Relaxed surfaces of Ba3Y4O9 (R3)

Miller indices refer to the conventional cell with roughly a = 6.1 Å, c = 25.2 Å. A slab's termination, or an adsorbate's site, needn't be the most stable one. Unless it was free, the lattice is the bulk crystal's, which may come from another functional.

A (01-12) slab (9 Ba, 27 O and 12 Y atoms), relaxed in r2SCAN with the first 18 atoms held:
48
Lattice="6.0943 0 0 0 9.1751 0 0 0 29.8097" pbc="T T F"
O 0.359 4.577 12.161
O 2.591 1.3 12.774
Ba 0 1.916 12.946
O 1.198 7.065 13.741
Y 3.047 8.279 13.683
O 4.403 3.692 14.292
Y 0 5.137 14.283
O 4.421 6.749 14.501
O 4.732 0.484 14.74
Y 3.047 2.038 14.902
O 1.332 3.454 14.866
O 1.819 0.182 15.469
Y 0 8.074 15.503
Ba 3.047 5.217 16.222
O 0.476 5.953 16.417
Ba 0 2.402 16.958
O 3.406 2.553 17.035
O 5.638 8.452 17.649
O 5.607 3.039 8.02
Ba 3.175 3.792 8.153
Y 5.998 1.139 9.003
O 4.254 9.047 8.977
O 1.585 5.648 9.446
Y 3.07 7.242 9.506
O 4.411 5.476 9.814
O 1.376 8.821 9.795
O 1.773 2.557 9.879
Y 0.086 4.141 9.909
O 4.924 2.167 10.639
Y 3.033 0.947 10.666
Ba 0.025 7.211 11.335
O 3.488 7.864 11.551
Ba 3.051 4.498 12.088
Ba 3.035 9.038 17.846
Y 6.059 6.321 18.547
O 4.174 5.134 18.564
O 1.395 1.578 19.135
Y 2.975 3.097 19.133
O 1.309 4.703 19.244
O 4.405 1.507 19.743
O 1.605 7.607 19.736
Y 6.055 0.002 19.941
Y 3.048 5.964 20.248
O 4.624 7.463 20.294
Ba 5.993 3.253 21.115
O 3.426 4 21.182
Ba 2.929 0.459 21.608
O 0.554 0.902 21.845

A (01-12) slab (9 Ba, 27 O and 12 Y atoms), relaxed in r2SCAN with the first 19 atoms held:
48
Lattice="6.0943 0 0 0 9.1751 0 0 0 29.8826" pbc="T T F"
O 3.523 3.929 12.234
Ba 3.047 0.378 12.774
O 0.359 0.529 12.852
O 2.591 6.428 13.465
Ba 0 7.044 13.637
O 1.198 3.017 14.432
Y 3.047 4.231 14.374
Y 0 1.089 14.974
O 4.403 8.819 14.983
O 4.421 2.701 15.192
O 4.732 5.611 15.431
Y 3.047 7.166 15.593
O 1.332 8.581 15.557
Y 0 4.026 16.194
O 1.819 5.309 16.16
Ba 3.047 1.169 16.913
O 0.476 1.905 17.108
Ba 0 7.529 17.649
O 3.406 7.68 17.726
O 3.561 2.289 8.018
Ba 5.906 2.841 8.194
O 5.666 8.273 8.685
Ba 3.18 9.072 8.673
O 4.65 4.741 9.633
Y 0.027 6.365 9.679
Y 3.058 3.111 9.988
O 1.265 1.77 10.064
O 1.532 4.804 10.177
Y 0.049 0.075 10.695
O 4.34 1.366 10.68
O 1.764 7.693 10.656
O 4.948 7.231 11.313
Y 3.089 6.016 11.352
Ba 6.081 3.232 12.045
O 5.712 4.526 18.332
Ba 3.076 5.049 18.564
O 4.211 1.051 19.208
Y 0.055 2.176 19.225
Y 3.083 8.185 19.924
O 1.347 0.582 19.988
O 1.518 6.669 20.042
O 1.694 3.49 20.14
O 4.764 6.799 20.333
Y 0.035 5.071 20.39
Y 3.179 2.009 20.887
O 4.924 3.27 20.88
Ba 6.025 8.523 21.721
O 3.628 0.105 21.845

A (02-27) slab (15 Ba, 45 O and 20 Y atoms), relaxed in r2SCAN with the first 19 atoms held:
80
Lattice="6.0943 0 0 3.0471 20.949 0 0 0 25.5651" pbc="T T F"
O 7.468 18.043 11.261
O 7.779 20.818 12.17
O 4.403 3.092 12.481
Y 3.047 19.098 12.543
O 2.591 10.043 12.583
Ba 3.047 13.243 12.638
Ba 6.094 16.153 12.578
Y 3.047 1.342 12.689
O 1.198 6.501 12.729
O 6.453 13.372 12.749
Y 6.094 4.5 12.808
O 4.866 20.354 12.808
Ba 6.094 10.602 12.893
O 3.523 16.823 12.939
O 1.332 2.727 12.983
Y 3.047 7.695 12.956
O 4.421 6.017 13.396
O 4.732 8.792 14.304
O 4.403 12.016 14.615
O 1.274 2.492 8.23
O 5.638 12.905 8.349
Y 3.033 1.4 8.502
Y 6.152 4.381 8.472
O 4.229 9.549 8.504
O 2.681 16.954 8.466
Ba 3.029 19.348 8.455
O 1.58 6.033 8.6
Y 3.116 7.523 8.574
Ba 3.175 13.689 8.567
O 4.616 6.016 8.668
O 6.691 20.017 8.676
Y 5.951 10.731 8.764
O 4.461 2.868 8.882
Ba 6.265 16.808 8.892
O 1.377 9.245 9.196
O 1.945 12.104 10.15
Ba 6.173 7.237 10.369
Y 3.032 10.158 10.381
O 7.481 15.143 10.386
O 2.523 0.999 10.5
Ba 3.122 4.53 10.45
Y 6.188 13.355 10.493
O 4.472 14.848 10.545
O 4.342 18.451 10.501
O 6.376 4.461 10.613
O 5.02 11.306 10.688
Y 3.061 16.548 10.678
Ba 6.09 1.777 10.777
O 3.42 7.845 10.782
Y 6.113 19.796 10.905
Y 6.098 7.023 14.625
Ba 3.043 4.032 14.743
O 8.788 18.984 14.728
Y 3.051 10.293 14.826
O 7.194 15.521 14.8
O 3.233 1.344 14.877
Ba 6.106 1.296 15.05
O 6.625 4.885 14.991
O 1.797 8.354 15.017
Y 6.051 13.464 14.977
Y 3.081 16.661 15.128
Ba 6.11 19.549 15.128
O 7.442 11.666 15.204
O 4.326 14.841 15.488
O 4.727 17.626 16.343
Ba 6.063 9.968 16.628
O 4.722 3.046 16.667
Y 6.215 16.076 16.71
O 4.542 20.85 16.752
O 5.595 6.839 16.871
Ba 2.935 13.165 16.882
Y 3.055 19.264 16.937
Y 3.116 1.438 17.03
Y 6.177 4.466 17.004
Ba 3.185 7.53 17.03
O 3.564 9.964 17.001
O 7.958 17.273 16.964
O 7.611 20.725 16.996
O 1.809 3.304 17.147
O 6.636 13.895 17.124

A (10-17) slab (12 Ba, 36 O and 16 Y atoms), relaxed in r2SCAN with the first 26 atoms held:
64
Lattice="6.0943 0 0 -3.0471 14.9485 0 0 0 27.5728" pbc="T T F"
O 0.476 14.106 11.874
Y 3.047 1.313 12.023
Ba 3.047 5.524 12.11
Y 0 11.849 12.229
O 0.359 9.656 12.337
Y 0 7.463 12.397
Ba 3.047 9.549 12.468
Y 0 3.051 12.601
Ba 3.047 13.762 12.553
O -0.456 5.228 12.677
O 1.198 1.117 13.222
O -1.691 11.557 13.645
O 4.421 1.796 13.689
O 1.684 6.981 13.883
O 1.332 12.069 13.997
O -1.229 7.632 14.331
O 0.476 3.505 14.865
Y 0 5.661 15.015
Ba 0 9.872 15.102
Y 0 1.248 15.221
O -2.688 14.004 15.328
Y 3.047 11.811 15.389
Ba 3.047 3.161 15.545
Ba 0 13.897 15.46
Y 3.047 7.399 15.593
O 2.591 9.576 15.669
Ba 0.68 0.528 7.913
O -1.26 13.084 8.134
O 1.02 3.113 8.295
O 3.34 9.6 8.828
O 2.126 13.867 8.756
Y 3.194 11.951 9.061
O 3.431 5.328 9.24
Y 2.805 3.097 9.421
Y 3.044 7.504 9.371
Ba -0.111 4.842 9.617
Ba -0.068 9.702 9.588
Y 0.2 13.673 9.6
O 2.594 0.893 9.742
O 1.251 11.666 10.315
O 1.239 7.324 10.467
O -1.672 12.046 10.801
O 4.564 2.877 11
O 4.292 7.697 11.08
O 1.771 3.386 11.342
O 4.352 5.379 16.3
O 1.567 5.796 16.505
O 4.463 1.069 16.814
O -1.272 11.649 16.76
O 1.367 1.465 17.032
O 1.834 12.046 17.323
Ba -0.199 3.903 17.971
O 3.475 7.763 17.952
Y 2.9 9.979 18.008
Ba 3.132 14.027 18.051
Y 2.998 1.278 18.324
Y 2.67 5.699 18.314
O 3.309 3.49 18.523
Y -0.121 11.717 18.557
O -0.329 14.075 18.73
O 0.965 9.799 18.82
O 0.803 5.762 19.319
O -1.737 10.567 19.442
Ba -0.466 8.07 19.577

A (11-26) slab (15 Ba, 45 O and 20 Y atoms), relaxed in r2SCAN with the first 27 atoms held:
80
Lattice="10.5556 0 0 3.5185 10.4375 0 0 0 27.7049" pbc="T T F"
Y 8.796 6.057 11.906
O 2.957 4.185 12.23
O 7.613 4.199 12.21
Ba 3.519 1.447 12.344
Ba 12.315 6.721 12.384
Y 7.037 2.147 12.848
O 7.139 7.056 13.21
O 10.109 10.386 13.341
O 4.042 10.307 13.45
Ba 10.556 3.06 13.504
Y 5.278 8.226 13.466
O 10.037 6.634 13.797
Y 8.796 8.639 13.763
O 5.264 2.988 13.894
O 3.935 6.532 13.94
O 6.96 9.856 14.077
Y 3.519 4.278 14.38
O 2.335 2.42 14.684
O 8.234 2.405 14.704
Ba 12.315 10.105 14.818
Ba 7.037 4.942 14.857
Y 1.759 0.368 15.321
O 1.861 5.277 15.684
O 4.832 8.607 15.814
Y 10.556 6.447 15.94
O 9.32 8.528 15.923
Ba 5.278 1.281 15.978
Y 6.878 5.447 8.01
O 3.574 0.254 8.461
O 11.189 3.226 8.546
O 6.549 3.498 8.545
Y 1.75 1.358 8.799
O 5.459 6.707 8.772
Y 5.273 1.538 8.91
O 9.907 9.969 9.041
Ba 10.645 7.366 9.074
O 4.028 10.017 9.093
O 8.335 6.062 9.368
O 3.559 2.842 9.546
Y 3.719 7.885 9.51
O 2.329 6.193 9.691
Ba 8.998 3.107 9.818
Ba 7.162 8.637 9.822
Y 1.825 4.089 10.197
O 12.443 8.809 10.775
O 1.228 1.755 10.947
O 5.836 1.602 11.003
Ba 5.182 4.563 10.992
Y 10.62 10.053 11.066
O 10.544 4.866 11.307
O 4.798 8.366 11.31
Y 14.058 10.413 11.327
O 9.343 8.202 11.413
O 8.738 1.206 11.65
O 4.741 4.879 16.223
Y 3.482 6.877 16.213
O 10.561 1.296 16.29
O 9.219 4.718 16.416
O 12.172 8.045 16.549
Y 8.735 2.442 16.802
O 2.992 0.86 17.13
O 7.766 0.499 17.173
Ba 1.619 3.256 17.347
O 6.898 3.275 17.884
Y 10.443 8.998 17.857
Ba 6.609 8.249 17.97
Y 5.192 4.691 18.321
O 10.263 6.642 18.344
O 3.957 6.695 18.363
Ba 3.461 10.024 18.365
Y 8.78 4.99 18.545
O 9.634 2.961 18.844
O 8.913 10.355 18.841
O 6.932 5.958 18.889
O 3.708 3.202 19.084
Y 3.565 0.982 19.175
O 11.891 9.237 19.559
O 5.614 9.985 19.599
Ba 7.394 1.374 19.662
Ba 12.455 6.858 19.713
